Relaxed structures: amorphous SiO2/HfO2 with an oxide layer of 75% Al and 25% Ta

Each slab has the added oxide between SiO2 below and HfO2 above. Learned potentials melted, quenched and relaxed it. DFT then relaxed only its middle, for up to 12 steps.

A slab (Al6Hf24O110Si24Ta2), relaxed in r2SCAN:
166
Lattice="10.5 0 0 0 10.5 0 0 0 29" pbc="T T F"
O 8.124 0.929 5.306
O 7.974 6.078 5.45
O 9.106 3.44 5.507
O 7.489 8.835 5.523
O 5.513 0.102 5.619
O 0.269 1.223 5.578
Si 9.298 1.867 5.944
Si 7.098 10.354 5.968
O 2.879 0.58 6.118
O 4.642 2.486 6.211
Si 8.251 4.642 6.229
O 5.643 7.14 6.243
Si 7.268 7.373 6.204
O 6.774 4.021 6.428
O 1.047 9.253 6.383
Si 1.318 0.357 6.499
Si 4.408 0.924 6.503
O 4.247 4.987 6.465
O 2.831 7.26 6.562
Si 5.257 3.793 6.897
Si 4.265 6.544 6.886
Si 1.547 7.996 7.289
O 7.22 0.104 7.58
O 9.171 1.807 7.564
O 9.016 5.047 7.618
O 0.276 7.023 7.572
O 8.074 7.434 7.637
O 1.049 0.831 8.036
O 4.71 0.629 8.093
Si 9.333 6.546 8.192
O 5.75 8.758 8.396
O 5.366 3.629 8.51
O 4.401 6.579 8.508
Si 6.03 10.327 8.633
Si 10.263 1.562 8.717
O 2.059 8.61 8.697
O 2.837 3.448 9.07
O 0.233 2.971 9.321
Si 5.252 7.623 9.421
O 9.49 0.609 9.777
Si 4.347 3.501 9.751
O 9.225 6.67 9.792
O 6.69 0.237 10.032
Si 1.553 3.276 10.182
O 6.569 7.083 10.191
Si 2.59 8.233 10.164
O 2.311 6.666 10.376
O 4.2 8.382 10.398
Si 8.22 0.063 10.603
O 4.665 4.793 10.697
Si 8.084 7.383 10.71
O 4.47 2.238 10.817
O 8.43 8.96 10.816
O 1.253 4.553 11.126
O 1.677 2.043 11.256
O 1.833 9.143 11.255
Si 1.901 5.9 11.737
O 8.173 0.925 11.96
O 8.228 6.712 12.174
Si 4.665 4.988 12.314
Si 4.613 2.094 12.445
O 1.038 6.968 12.572
O 3.174 5.478 12.68
O 5.753 6.049 12.843
O 5.641 0.923 12.85
Si 1.548 1.797 12.871
O 5.075 3.561 12.975
Ta 1.407 8.834 13.091
O 1.086 0.265 13.211
Si 7.223 0.662 13.262
O 3.193 1.907 13.33
Si 7.301 6.033 13.315
O 0.698 2.882 13.683
O 7.582 9.66 13.693
O 7.784 4.589 13.761
O 3.035 8.636 13.825
O 7.579 1.72 14.392
O 10.402 8.331 14.437
Al 8.657 8.59 14.493
O 7.481 7.088 14.556
Al 8.147 3.25 14.727
Al 0.512 3.84 15.198
O 0.652 5.549 15.155
O 3.611 0.186 15.434
Al 3.567 8.928 15.558
Ta 3.5 1.973 15.805
Al 0.642 7.122 15.788
O 9.376 3.388 15.893
O 5.093 2.856 15.997
O 1.918 3.079 16.035
Al 6.791 7.744 16.076
O 5.162 8.342 16.082
O 2.057 8.171 16.153
O 8.328 8.669 16.188
O 0.064 7.181 17.518
O 3.381 1.725 17.667
O 6.869 7.066 17.686
O 7.196 1.929 17.835
O 0.119 1.929 17.94
O 7.121 4.419 17.866
O 0.155 4.437 17.984
O 0.095 9.64 18.04
O 3.554 9.614 17.958
Hf 5.492 3.179 18.095
O 3.619 4.259 18.065
O 3.581 7.123 18.07
Hf 8.908 3.108 18.159
Hf 8.866 8.536 18.194
O 7.005 9.573 18.166
Hf 1.787 3.167 18.286
Hf 1.843 8.37 18.26
Hf 5.226 8.362 18.383
Hf 7.093 0.602 19.447
Hf 0.041 5.793 19.431
Hf 7.078 5.765 19.41
Hf 3.558 0.506 19.469
Hf 0.097 0.583 19.48
O 5.273 1.695 19.478
Hf 3.595 5.717 19.477
O 8.819 6.964 19.484
O 1.895 1.72 19.727
O 8.848 1.719 19.694
O 1.699 6.926 19.657
O 5.397 6.919 19.789
O 1.823 4.434 19.932
O 5.421 4.402 19.86
O 8.824 4.421 19.859
O 1.863 9.677 19.916
O 8.851 9.715 19.91
O 5.225 9.694 19.962
O 0.081 0.323 21.585
O 3.581 0.33 21.581
O 7.081 0.33 21.583
O 0.085 5.573 21.588
O 3.581 5.582 21.586
O 7.08 5.583 21.588
O 0.083 3.047 21.779
O 3.582 3.055 21.782
O 7.085 3.057 21.776
O 0.081 8.297 21.77
O 3.582 8.304 21.783
O 7.081 8.304 21.782
Hf 1.832 4.169 22.071
Hf 5.333 4.173 22.067
Hf 8.835 4.171 22.07
Hf 1.83 9.417 22.063
Hf 5.331 9.421 22.069
Hf 8.832 9.42 22.064
Hf 0.081 1.58 23.17
Hf 3.58 1.582 23.167
Hf 7.082 1.586 23.166
Hf 0.082 6.835 23.168
Hf 3.581 6.832 23.172
Hf 7.081 6.836 23.173
O 1.83 0.287 23.535
O 5.329 0.292 23.538
O 8.83 0.29 23.537
O 1.834 5.54 23.542
O 5.33 5.542 23.541
O 8.832 5.542 23.541
O 1.829 2.729 23.599
O 5.334 2.733 23.591
O 8.832 2.732 23.596
O 1.826 7.982 23.594
O 5.332 7.984 23.6
O 8.835 7.984 23.593

A slab (Al6Hf24O110Si24Ta2), relaxed in r2SCAN:
166
Lattice="10.5 0 0 0 10.5 0 0 0 29" pbc="T T F"
O 4.651 5.591 5.35
O 7.371 4.934 5.378
O 1.428 1.684 5.625
O 9.384 2.866 5.62
O 2.756 3.813 5.586
O 6.246 7.569 5.564
O 9.777 0.232 5.889
Si 6.162 5.963 5.867
O 4.251 1.66 6.052
Si 10.389 1.69 6.193
O 6.855 2.518 6.229
Si 8.045 3.649 6.206
Si 3.29 5.213 6.168
O 2.093 6.323 6.181
O 6.211 10.37 6.191
Si 2.782 2.344 6.274
O 8.3 8.687 6.338
O 0.492 8.458 6.528
Si 6.706 8.83 6.51
Si 5.757 1.38 6.665
Si 9.676 9.382 6.773
Si 1.117 7.121 7.219
O 6.214 5.723 7.472
O 8.59 4.231 7.646
O 3.717 4.89 7.699
O 10.267 6.33 7.705
O 10.495 1.789 7.825
O 2.528 2.356 7.893
O 6.161 8.542 8.007
O 5.701 1.542 8.278
O 9.468 9.701 8.344
O 0.676 4.146 8.51
Si 9.78 4.975 8.471
Si 5.046 5.304 8.504
O 2.06 7.514 8.491
Si 1.121 2.605 8.666
O 4.612 6.702 9.332
O 5.439 4.06 9.415
Si 5.466 8.263 9.422
Si 5.599 2.427 9.637
Si 3.043 7.594 9.744
O 3.995 8.928 9.664
Si 9.375 9.498 9.916
O 9.217 5.134 9.979
O 7.074 2.252 10.229
O 1.682 2.595 10.173
O 8.115 10.423 10.299
O 8.967 8.022 10.382
O 4.298 1.899 10.454
O 0.276 9.922 10.623
O 6.372 8.207 10.689
Si 8.123 1.341 11.063
O 9.754 1.741 11.054
O 2.481 7.075 11.105
Si 2.884 2.195 11.236
Si 7.781 7.912 11.521
Si 0.415 0.686 11.64
Si 8.794 5.118 11.577
O 2.028 0.929 11.832
O 7.758 6.343 11.853
O 7.974 3.829 12.045
O 3.26 3.235 12.39
O 10.091 5.228 12.515
O 7.568 1.196 12.551
O 7.971 8.897 12.727
Al 2.35 7.162 12.86
O 10.427 0.396 13.148
Al 7.747 2.731 13.314
O 3.418 8.357 13.397
O 2.158 5.483 13.579
O 0.755 7.56 13.646
Al 2.774 3.846 13.943
Al 0.416 5.738 13.895
O 5.817 9.064 14.323
O 9.173 2.456 14.4
Al 7.508 9.413 14.355
O 1.491 2.735 14.453
O 6.616 2.857 14.614
Si 4.355 8.571 14.673
Ta 0.273 1.384 14.751
O 8.763 8.342 15.153
O 4.524 7.039 15.287
O 3.888 4.121 15.354
Ta 0.034 8.069 15.4
O 0.567 9.985 15.426
O 7.537 0.219 15.615
O 4.051 1.521 15.566
Al 5.148 2.862 15.555
O 0.046 5.998 15.587
O 3.613 9.46 15.829
O 6.922 5.758 15.955
Hf 8.016 2.104 16.123
Si 5.755 6.779 16.29
O 10.115 1.452 16.527
Si 3.744 0.355 16.638
O 6.065 3.053 17.08
O 6.072 8.142 17.135
O 0.869 8.207 17.128
O 1.65 3.546 17.34
O 8.838 3.732 17.333
Hf 3.308 4.708 17.349
O 2.288 0.658 17.438
O 5.096 0.435 17.613
O 5.1 5.886 17.58
O 1.913 6.049 17.594
O 8.948 9.275 17.723
Hf 0.286 10.166 17.709
Hf 0.087 5.035 17.801
O 8.848 6.236 17.839
O 8.122 1.238 17.884
Hf 7.188 4.934 17.886
Hf 7.014 9.972 17.895
O 3.777 3.417 18.755
O 3.607 8.57 18.826
Hf 1.972 2.224 19.007
Hf 5.382 2.05 19.083
Hf 5.213 7.427 19.144
Hf 1.943 7.527 19.074
Hf 8.937 2.503 19.203
Hf 9.01 7.752 19.164
O 0.167 1.028 19.311
O 0.113 3.61 19.292
O 7.118 3.397 19.356
O 7.08 8.6 19.374
O 0.313 8.86 19.404
O 6.898 6.059 19.535
O 0.152 6.244 19.519
O 6.748 0.657 19.64
O 3.554 6.144 19.616
O 3.566 1.122 19.664
O 1.818 2.059 21.218
O 5.312 2.057 21.212
O 8.821 2.06 21.21
O 1.818 7.307 21.215
O 5.315 7.308 21.215
O 8.819 7.311 21.212
O 1.816 4.785 21.408
O 5.313 4.787 21.404
O 8.815 4.789 21.405
O 1.818 10.034 21.406
O 5.314 10.036 21.41
O 8.818 10.04 21.406
Hf 0.069 0.656 21.699
Hf 3.566 0.655 21.704
Hf 7.066 0.654 21.697
Hf 0.065 5.905 21.698
Hf 3.564 5.906 21.7
Hf 7.064 5.905 21.698
Hf 1.815 3.321 22.8
Hf 5.314 3.32 22.793
Hf 8.815 3.319 22.793
Hf 1.816 8.57 22.798
Hf 5.316 8.569 22.799
Hf 8.817 8.572 22.794
O 0.066 2.031 23.17
O 3.567 2.032 23.172
O 7.067 2.03 23.163
O 0.063 4.472 23.224
O 3.566 4.473 23.226
O 7.063 4.47 23.219
O 0.066 7.282 23.166
O 3.565 7.28 23.17
O 7.067 7.281 23.166
O 0.066 9.723 23.224
O 3.564 9.722 23.23
O 7.066 9.721 23.223

A slab (Al6Hf24O110Si24Ta2), relaxed in r2SCAN:
166
Lattice="10.5 0 0 0 10.5 0 0 0 29" pbc="T T F"
O 0.847 8.879 5.178
O 0.932 1.259 5.393
O 0.265 6.257 5.504
O 2.784 7.264 5.52
Si 1.23 7.497 5.948
Si 0.783 10.255 6.029
O 1.045 3.868 6.098
O 5.348 8.243 6.13
O 8.918 4.305 6.167
O 4.71 5.647 6.258
Si 10.377 4.962 6.411
Si 4.135 7.156 6.377
Si 1.398 2.364 6.522
O 9.794 10.191 6.625
O 8.168 1.87 6.748
O 2.973 2.084 6.824
O 4.761 0.127 6.914
O 6.418 3.913 6.945
O 2.071 10.156 7.047
Si 7.937 3.423 7.122
O 7.31 9.97 7.13
Si 5.804 9.42 7.198
Si 8.584 0.428 7.372
Si 3.33 0.616 7.453
Si 5.347 4.935 7.573
O 1.03 7.616 7.577
O 0.608 2.029 7.903
O 3.703 7.353 7.935
O 10.328 5.417 7.974
O 4.253 4.157 8.482
O 5.888 6.121 8.595
O 8.192 3.64 8.695
Si 0.256 6.779 8.742
O 5.713 8.797 8.702
O 9.165 0.664 8.894
Si 4.938 7.411 8.992
O 3.46 0.611 9.061
Si 10.459 1.566 9.273
O 9.358 7.157 9.546
O 2.538 2.889 9.991
Si 3.942 3.71 10.032
O 1.354 6.84 9.955
O 1.027 0.671 10.06
O 10.236 2.955 10.086
Si 2.516 1.256 10.202
Si 8.706 3.477 10.225
O 4.395 7.501 10.488
O 4.926 2.678 10.847
O 8.455 4.929 10.875
O 3.946 5.001 10.989
Si 8.903 6.486 10.979
O 8.184 2.254 11.194
Si 1.161 7.199 11.545
O 3.115 0.891 11.634
O 7.649 7.327 11.611
Si 4.027 6.455 11.661
O 10.253 6.433 11.911
O 0.936 8.741 11.999
O 5.616 0.517 12.133
Si 4.483 1.659 12.065
O 2.548 6.732 12.275
Si 9.052 1.658 12.481
O 10.453 0.778 12.569
O 5.249 6.657 12.726
Si 6.679 7.412 12.935
O 8.112 0.426 13.012
Si 6.571 0.094 13.342
O 9.42 2.974 13.301
O 4.157 2.315 13.497
O 6.451 8.949 13.49
Ta 0.261 9.654 13.566
O 9.644 8.135 13.857
O 7.491 6.604 14.099
O 6.243 1.105 14.587
O 1.725 9.508 14.642
Al 9.317 3.776 14.778
Si 8.935 6.981 14.762
O 9.721 5.548 14.982
O 9.764 0.001 15.316
Hf 4.253 1.936 15.418
O 7.784 3.141 15.412
O 4.239 10.338 15.564
O 4.152 3.937 15.764
O 4.62 7.19 15.83
O 2.276 1.375 15.977
O 0.09 3.411 15.977
Al 7.31 1.31 16.056
O 1.903 5.646 16.119
O 8.801 7.672 16.186
Al 2.482 10.04 16.213
O 7.168 9.98 16.239
Ta 3.728 5.622 16.45
Al 8.833 9.394 16.438
Hf 5.313 8.949 16.526
Hf 0.292 1.443 16.619
Al 0.208 5.135 16.651
O 5.921 2.059 17.005
Hf 7.151 4.003 17.108
O 8.724 1.559 17.256
O 0.927 9.963 17.276
O 8.835 4.978 17.41
O 5.714 5.298 17.407
O 3.453 9.13 17.476
O 8.991 9.27 18.194
O 0.455 5.811 18.299
O 3.487 5.807 18.343
O 3.632 2.169 18.421
O 0.455 2.056 18.508
O 5.915 8.956 18.452
O 7.247 3.258 18.935
Hf 5.494 2.022 19.16
Hf 0.484 9.243 19.178
Hf 8.939 2.024 19.341
Al 1.95 5.894 19.298
O 7.251 6.553 19.337
Hf 5.414 5.746 19.392
Hf 9.107 5.74 19.365
O 7.227 0.696 19.498
O 1.931 7.764 19.479
Hf 3.62 9.155 19.486
Hf 7.596 9.244 19.564
Hf 2.156 2.269 19.68
O 2.004 10.484 19.682
O 1.949 4.175 19.824
O 4.662 0.361 20.046
O 4.991 3.867 20.024
O 9.589 3.876 20.029
O 9.764 7.569 20.015
O 9.79 0.269 20.064
O 4.609 7.428 20.077
O 3.256 2.162 21.633
O 8.503 2.16 21.629
O 3.251 5.654 21.635
O 8.501 5.654 21.636
O 3.254 9.153 21.636
O 8.503 9.151 21.634
O 0.529 2.156 21.829
O 5.78 2.155 21.825
O 0.526 5.655 21.838
O 5.778 5.654 21.832
O 0.529 9.153 21.832
O 5.779 9.154 21.829
Hf 4.667 0.405 22.118
Hf 9.917 0.405 22.116
Hf 4.663 3.904 22.117
Hf 9.914 3.905 22.122
Hf 4.664 7.402 22.119
Hf 9.914 7.404 22.125
Hf 2.001 2.155 23.217
Hf 7.251 2.155 23.213
Hf 2 5.653 23.221
Hf 7.249 5.653 23.22
Hf 2 9.153 23.22
Hf 7.249 9.153 23.217
O 0.854 0.406 23.643
O 3.294 0.407 23.588
O 6.104 0.406 23.642
O 8.543 0.407 23.583
O 0.851 3.903 23.648
O 3.292 3.904 23.591
O 6.101 3.903 23.642
O 8.543 3.903 23.593
O 3.291 7.404 23.59
O 6.101 7.405 23.645
O 8.541 7.404 23.595
O 0.851 7.407 23.652
